Relaxed crystal structures

La2Ir2I (P-6m2), relaxed in r2SCAN:
{"group": "P-6m2", "cell": {"a": 4.345, "c": 8.876}, "sites": [["La", "2g", 0, 0, 0.2122], ["Ir", "1c", "1/3", "2/3", 0], ["Ir", "1e", "2/3", "1/3", 0], ["I", "1d", "1/3", "2/3", 0.5]]}

La2Ni2I (P-6m2), relaxed in r2SCAN:
{"group": "P-6m2", "cell": {"a": 4.121, "c": 8.877}, "sites": [["La", "2g", 0, 0, 0.2075], ["Ni", "1c", "1/3", "2/3", 0], ["Ni", "1e", "2/3", "1/3", 0], ["I", "1d", "1/3", "2/3", 0.5]]}

LaNiP (P-6m2), relaxed in r2SCAN:
{"group": "P-6m2", "cell": {"a": 4.026, "c": 4.095}, "sites": [["La", "1a", 0, 0, 0], ["Ni", "1d", "1/3", "2/3", 0.5], ["P", "1f", "2/3", "1/3", 0.5]]}

La2Pd2AsP (P-6m2), relaxed in r2SCAN:
{"group": "P-6m2", "cell": {"a": 4.346, "c": 7.995}, "sites": [["La", "2g", 0, 0, 0.2465], ["Pd", "1c", "1/3", "2/3", 0], ["P", "1e", "2/3", "1/3", 0], ["As", "1d", "1/3", "2/3", 0.5], ["Pd", "1f", "2/3", "1/3", 0.5]]}

La2PdPtP2 (P-6m2), relaxed in r2SCAN:
{"group": "P-6m2", "cell": {"a": 4.243, "c": 8.152}, "sites": [["La", "2g", 0, 0, 0.2493], ["Pd", "1c", "1/3", "2/3", 0], ["P", "1e", "2/3", "1/3", 0], ["P", "1d", "1/3", "2/3", 0.5], ["Pt", "1f", "2/3", "1/3", 0.5]]}

La2Pd2GeAs (P-6m2), relaxed in r2SCAN:
{"group": "P-6m2", "cell": {"a": 4.371, "c": 8.277}, "sites": [["La", "2g", 0, 0, 0.2512], ["Pd", "1c", "1/3", "2/3", 0], ["Ge", "1e", "2/3", "1/3", 0], ["As", "1d", "1/3", "2/3", 0.5], ["Pd", "1f", "2/3", "1/3", 0.5]]}

La2Ga2I (P-6m2), relaxed in r2SCAN:
{"group": "P-6m2", "cell": {"a": 4.275, "c": 8.974}, "sites": [["La", "2g", 0, 0, 0.2343], ["Ga", "1c", "1/3", "2/3", 0], ["Ga", "1e", "2/3", "1/3", 0], ["I", "1d", "1/3", "2/3", 0.5]]}

La2ZnGaI (P-6m2), relaxed in r2SCAN:
{"group": "P-6m2", "cell": {"a": 4.346, "c": 8.691}, "sites": [["La", "2g", 0, 0, 0.2338], ["Zn", "1c", "1/3", "2/3", 0], ["Ga", "1e", "2/3", "1/3", 0], ["I", "1d", "1/3", "2/3", 0.5]]}

La2Pt2I (P-6m2), relaxed in r2SCANh:
{"group": "P-6m2", "cell": {"a": 4.519, "c": 8.605}, "sites": [["La", "2g", 0, 0, 0.2062], ["Pt", "1c", "1/3", "2/3", 0], ["Pt", "1e", "2/3", "1/3", 0], ["I", "1d", "1/3", "2/3", 0.5]]}

La2Ni2AsP (P-6m2), relaxed in r2SCAN:
{"group": "P-6m2", "cell": {"a": 4.086, "c": 8.238}, "sites": [["La", "2g", 0, 0, 0.2443], ["Ni", "1c", "1/3", "2/3", 0], ["P", "1e", "2/3", "1/3", 0], ["As", "1d", "1/3", "2/3", 0.5], ["Ni", "1f", "2/3", "1/3", 0.5]]}
